Relaxed structures from a DFT study of W(NtBu)2(NMe2)2 adsorbed on Ru(0001), with a full layer of H in fcc hollows

They can include metastable forms and reference structures, such as a clean host or a free molecule. Learned potentials proposed many of the starting structures, and made any amorphous part.

A slab (C12H55N4Ru100W), relaxed in vdW-DF2 with the first 50 atoms held:
172
Lattice="13.9732 0 0 -6.9866 12.1011 0 0 0 32.1222" pbc="T T F"
Ru 0 1.613 5.181
Ru 2.795 1.613 5.181
Ru 5.589 1.613 5.181
Ru 8.384 1.613 5.181
Ru 11.178 1.613 5.181
Ru -1.398 4.034 5.181
Ru 1.398 4.034 5.181
Ru 4.191 4.034 5.181
Ru 6.986 4.034 5.181
Ru 9.782 4.034 5.181
Ru -2.795 6.455 5.181
Ru 0 6.455 5.181
Ru 2.795 6.455 5.181
Ru 5.589 6.455 5.181
Ru 8.384 6.455 5.181
Ru -4.191 8.874 5.181
Ru -1.398 8.874 5.181
Ru 1.398 8.874 5.181
Ru 4.191 8.874 5.181
Ru 6.986 8.874 5.181
Ru -5.589 11.295 5.181
Ru -2.795 11.295 5.181
Ru 0 11.295 5.181
Ru 2.795 11.295 5.181
Ru 5.589 11.295 5.181
Ru 1.398 0.807 7.384
Ru 4.191 0.807 7.384
Ru 6.986 0.807 7.384
Ru 9.782 0.807 7.384
Ru 12.575 0.807 7.384
Ru 0 3.227 7.384
Ru 2.795 3.227 7.384
Ru 5.589 3.227 7.384
Ru 8.384 3.227 7.384
Ru 11.178 3.227 7.384
Ru -1.398 5.647 7.384
Ru 1.398 5.647 7.384
Ru 4.191 5.647 7.384
Ru 6.986 5.647 7.384
Ru 9.782 5.647 7.384
Ru -2.795 8.068 7.384
Ru 0 8.068 7.384
Ru 2.795 8.068 7.384
Ru 5.589 8.068 7.384
Ru 8.384 8.068 7.384
Ru -4.191 10.487 7.384
Ru -1.398 10.487 7.384
Ru 1.398 10.487 7.384
Ru 4.191 10.487 7.384
Ru 6.986 10.487 7.384
Ru 0.002 1.612 9.569
Ru 2.797 1.613 9.569
Ru 5.593 1.613 9.569
Ru 8.387 1.612 9.569
Ru 11.181 1.612 9.57
Ru -1.395 4.032 9.57
Ru 1.4 4.032 9.569
Ru 4.195 4.033 9.57
Ru 6.989 4.032 9.569
Ru 9.784 4.032 9.569
Ru -2.791 6.453 9.569
Ru 0.003 6.452 9.569
Ru 2.797 6.452 9.57
Ru 5.591 6.452 9.57
Ru 8.386 6.452 9.568
Ru -4.189 8.873 9.567
Ru -1.395 8.873 9.567
Ru 1.4 8.873 9.57
Ru 4.195 8.873 9.569
Ru 6.988 8.873 9.568
Ru -5.587 11.293 9.569
Ru -2.792 11.293 9.567
Ru 0.003 11.293 9.569
Ru 2.797 11.293 9.57
Ru 5.591 11.293 9.569
Ru 1.395 0.809 11.753
Ru 4.193 0.806 11.75
Ru 6.986 0.807 11.757
Ru 9.78 0.806 11.758
Ru 12.577 0.806 11.757
Ru 0.001 3.226 11.758
Ru 2.794 3.227 11.757
Ru 5.589 3.227 11.757
Ru 8.384 3.228 11.758
Ru 11.178 3.228 11.758
Ru -1.398 5.647 11.756
Ru 1.397 5.647 11.757
Ru 4.192 5.647 11.758
Ru 6.987 5.647 11.758
Ru 9.78 5.645 11.751
Ru -2.794 8.071 11.756
Ru -0.001 8.065 11.755
Ru 2.795 8.068 11.757
Ru 5.59 8.068 11.757
Ru 8.383 8.069 11.75
Ru -4.19 10.486 11.753
Ru -1.402 10.488 11.755
Ru 1.4 10.489 11.755
Ru 4.191 10.487 11.758
Ru 6.986 10.488 11.756
H 2.79 -0.001 12.761
H 8.38 0.002 12.78
H 11.177 0.002 12.778
H 13.972 -0.001 12.779
H 1.398 2.42 12.782
H 4.189 2.426 12.773
H 6.984 2.42 12.781
H 9.78 2.422 12.78
H 12.574 2.421 12.779
H -2.792 4.84 12.776
H -0.003 4.843 12.78
H 2.792 4.84 12.78
H 5.589 4.842 12.78
H 8.38 4.843 12.781
H -4.19 7.266 12.763
H -1.409 7.259 12.776
H 1.401 7.26 12.777
H 4.191 7.263 12.779
H 6.983 7.258 12.776
H -5.591 9.688 12.773
H -2.796 9.682 12.788
H -0.006 9.686 12.764
H 2.791 9.681 12.782
H 5.59 9.682 12.781
H -1.394 12.098 12.776
H -0.105 8.001 14.915
H 4.302 0.52 14.993
H -3.468 6.413 15.032
H 8.799 8.394 15.037
H 0.252 10.431 15.026
H -4.849 11.162 15.086
H 3.361 1.934 15.502
H 1.234 0.51 15.564
H 9.212 5.324 15.565
H 7.539 7.261 15.56
C 3.932 1.072 15.86
C 9.992 6.012 15.907
C 8.327 7.936 15.909
C -5.17 11.763 15.939
C -0.244 7.984 16.005
C 0.098 10.397 16.113
H -0.92 7.168 16.255
H 4.793 1.435 16.428
H -0.336 11.343 16.432
H 10.715 5.449 16.503
H 0.737 7.785 16.46
H 7.869 8.728 16.505
N -0.786 9.272 16.474
H 1.083 10.283 16.585
H -5.817 11.147 16.568
C 3.045 0.154 16.745
C 9.376 7.164 16.748
N -3.517 8.053 17.152
N -3.131 11.123 17.173
W -2.49 9.481 17.527
H 1.971 1.795 17.712
H 7.899 5.902 17.753
C 2.575 0.931 18.003
C 8.708 6.586 18.025
H 1.973 0.285 18.646
H 3.434 1.287 18.577
H 9.438 6.038 18.625
H 8.293 7.392 18.634
N -2.142 9.428 19.507
H -2.343 7.328 19.682
H -1.929 11.521 19.739
C -2.13 8.191 20.309
C -1.89 10.616 20.342
H -1.15 8.046 20.784
H -0.903 10.554 20.819
H -2.884 8.241 21.107
H -2.641 10.693 21.141
